Relaxed structures: Fm-3m Au(100) on Pnma TaVO5(100)

10 cells of Au(100) on 2 of TaVO5(100), with [011] along [010]; the film is strained by −4.4% and −4.7% in the plane and +6.7% along its normal. The learned potential PET-MAD placed the film on the substrate, for up to three pairs of terminations. DFT then relaxed up to 6 Å on each side of the interface, with the rest of the substrate held and the rest of the film rigid, and the same atoms of each slab alone.

The interface (Au60O80Ta16V16), relaxed in r2SCAN+rVV10:
172
Lattice="5.5396 0 0 0 13.9023 0 0 0 51.2" pbc="T T F"
O 4.163 6.663 6.838
O 4.163 13.614 6.838
V 4.144 0.295 8.296
V 4.144 7.246 8.296
O 0.03 1.33 8.523
O 2.696 1.305 8.495
O 0.03 8.281 8.523
O 2.696 8.257 8.495
O 4.145 5.915 9.465
O 4.145 12.866 9.465
Ta 1.382 2.151 9.602
Ta 1.382 9.102 9.602
O 0.051 3.513 10.025
O 2.739 3.493 10.007
O 2.739 10.444 10.007
O 0.051 10.465 10.025
Ta 4.153 4.487 10.76
Ta 4.153 11.439 10.76
O 1.392 1.106 11.105
O 1.392 8.057 11.105
O 2.74 5.681 11.755
O 5.529 5.711 11.764
O 2.74 12.632 11.755
O 5.529 12.662 11.764
V 1.376 6.563 12.073
V 1.376 13.514 12.073
O 4.152 3.55 12.543
O 4.152 10.501 12.543
O 1.385 0.178 13.667
O 1.385 7.129 13.667
V 4.155 3.281 14.252
V 4.155 10.232 14.252
O 0.007 2.395 14.64
O 2.763 2.395 14.64
O 0.007 9.347 14.64
O 2.763 9.347 14.64
O 4.155 4.744 15.136
O 4.155 11.696 15.136
Ta 1.385 1.099 15.396
Ta 1.385 8.05 15.396
O 0 0 16.089
O 2.77 0 16.089
O 0 6.951 16.089
O 2.77 6.951 16.089
Ta 4.155 5.852 16.783
Ta 4.155 12.804 16.783
O 1.385 2.207 17.042
O 1.385 9.158 17.042
O 2.777 4.556 17.538
O 5.533 4.556 17.538
O 2.777 11.507 17.538
O 5.533 11.507 17.538
V 1.385 3.67 17.927
V 1.385 10.622 17.927
O 4.155 6.773 18.512
O 4.155 13.724 18.512
O 1.385 3.298 19.61
O 1.385 10.249 19.61
V 4.155 0.195 20.195
V 4.155 7.146 20.195
O 0.007 1.08 20.583
O 2.763 1.08 20.583
O 0.007 8.031 20.583
O 2.763 8.031 20.583
O 4.155 5.682 21.079
O 4.155 12.634 21.079
Ta 1.385 2.377 21.339
Ta 1.385 9.328 21.339
O 0 3.476 22.032
O 2.77 3.476 22.032
O 0 10.427 22.032
O 2.77 10.427 22.032
Ta 4.155 4.574 22.726
Ta 4.155 11.526 22.726
O 1.385 1.269 22.985
O 1.385 8.22 22.985
O 2.777 5.871 23.481
O 5.533 5.871 23.481
O 2.777 12.822 23.481
O 5.533 12.822 23.481
V 1.385 6.756 23.87
V 1.385 13.707 23.87
O 4.155 3.654 24.455
O 4.155 10.605 24.455
O 1.377 0.131 25.584
O 1.373 7.062 25.588
V 4.039 3.16 26.068
V 4.013 10.083 26.056
O 2.516 9.385 26.298
O 2.565 2.432 26.359
O 5.253 9.041 26.439
O 5.309 2.158 26.463
O 4.142 4.707 26.971
O 4.137 11.591 27.019
Ta 1.326 1.071 27.326
Ta 1.317 8.028 27.312
O 2.856 7.185 28.045
O 2.844 0.184 28.052
O 0.017 13.858 28.12
O 0.034 6.92 28.16
Ta 4.076 5.734 28.485
Ta 4.081 12.66 28.505
O 1.213 9.484 28.613
O 1.232 2.473 28.684
O 2.568 4.909 29.397
O 2.604 11.837 29.471
O 5.242 4.742 29.678
O 5.277 11.73 29.718
V 1.226 3.846 29.761
V 1.232 10.789 29.768
O 1.379 10.133 31.231
O 1.412 3.289 31.261
Au 2.054 6.893 33.338
Au 4.824 6.882 33.334
Au 4.909 12.447 33.34
Au 2.133 1.306 33.378
Au 4.895 1.315 33.359
Au 2.139 4.135 33.392
Au 4.883 4.108 33.382
Au 2.216 9.659 33.389
Au 4.953 9.657 33.383
Au 2.145 12.467 33.363
Au 0.729 2.712 35.54
Au 3.498 2.711 35.544
Au 0.688 5.496 35.544
Au 3.453 5.496 35.543
Au 0.713 8.273 35.545
Au 3.478 8.275 35.54
Au 0.758 11.058 35.538
Au 3.527 11.06 35.541
Au 0.734 13.834 35.549
Au 3.507 13.834 35.565
Au 2.105 1.324 37.739
Au 4.876 1.326 37.736
Au 2.093 4.103 37.738
Au 4.863 4.104 37.74
Au 2.075 6.884 37.74
Au 4.843 6.884 37.714
Au 2.108 9.665 37.737
Au 4.878 9.663 37.741
Au 2.111 12.443 37.739
Au 4.881 12.44 37.731
Au 0.711 2.712 39.926
Au 3.48 2.712 39.926
Au 0.711 5.492 39.926
Au 3.48 5.492 39.926
Au 0.711 8.273 39.926
Au 3.48 8.273 39.926
Au 0.711 11.053 39.926
Au 3.48 11.053 39.926
Au 0.711 13.834 39.926
Au 3.48 13.834 39.926
Au 2.091 1.313 42.133
Au 4.861 1.313 42.133
Au 2.091 4.094 42.133
Au 4.861 4.094 42.133
Au 2.091 6.874 42.133
Au 4.861 6.874 42.133
Au 2.091 9.655 42.133
Au 4.861 9.655 42.133
Au 2.091 12.435 42.133
Au 4.861 12.435 42.133
Au 0.708 2.705 44.351
Au 3.478 2.705 44.351
Au 0.708 5.485 44.351
Au 3.478 5.485 44.351
Au 0.708 8.266 44.351
Au 3.478 8.266 44.351
Au 0.708 11.046 44.351
Au 3.478 11.046 44.351
Au 0.708 13.827 44.351
Au 3.478 13.827 44.351

The strained slab of Fm-3m Au(100) alone (Au60), relaxed in r2SCAN+rVV10:
60
Lattice="5.5396 0 0 0 13.9023 0 0 0 25.6" pbc="T T F"
Au 2.094 1.319 7.31
Au 4.864 1.323 7.309
Au 2.105 4.099 7.309
Au 4.875 4.103 7.309
Au 2.101 6.879 7.309
Au 4.87 6.884 7.31
Au 2.103 9.659 7.309
Au 4.873 9.664 7.311
Au 2.084 12.44 7.31
Au 4.854 12.445 7.309
Au 0.709 2.711 9.502
Au 3.479 2.71 9.502
Au 0.713 5.492 9.502
Au 3.483 5.491 9.502
Au 0.711 8.272 9.503
Au 3.481 8.271 9.503
Au 0.702 11.053 9.502
Au 3.472 11.052 9.503
Au 0.702 13.833 9.503
Au 3.472 13.832 9.502
Au 2.085 1.321 11.701
Au 4.855 1.322 11.7
Au 2.09 4.102 11.699
Au 4.86 4.103 11.7
Au 2.088 6.882 11.7
Au 4.857 6.883 11.7
Au 2.087 9.663 11.7
Au 4.857 9.664 11.7
Au 2.084 12.443 11.7
Au 4.854 12.444 11.7
Au 0.7 2.712 13.895
Au 3.469 2.712 13.895
Au 0.7 5.493 13.895
Au 3.469 5.493 13.895
Au 0.7 8.273 13.895
Au 3.469 8.273 13.895
Au 0.7 11.054 13.895
Au 3.469 11.054 13.895
Au 0.7 13.834 13.895
Au 3.469 13.834 13.895
Au 2.08 1.314 16.102
Au 4.85 1.314 16.102
Au 2.08 4.094 16.102
Au 4.85 4.094 16.102
Au 2.08 6.875 16.102
Au 4.85 6.875 16.102
Au 2.08 9.655 16.102
Au 4.85 9.655 16.102
Au 2.08 12.436 16.102
Au 4.85 12.436 16.102
Au 0.697 2.705 18.319
Au 3.467 2.705 18.319
Au 0.697 5.486 18.319
Au 3.467 5.486 18.319
Au 0.697 8.266 18.319
Au 3.467 8.266 18.319
Au 0.697 11.047 18.319
Au 3.467 11.047 18.319
Au 0.697 13.827 18.319
Au 3.467 13.827 18.319
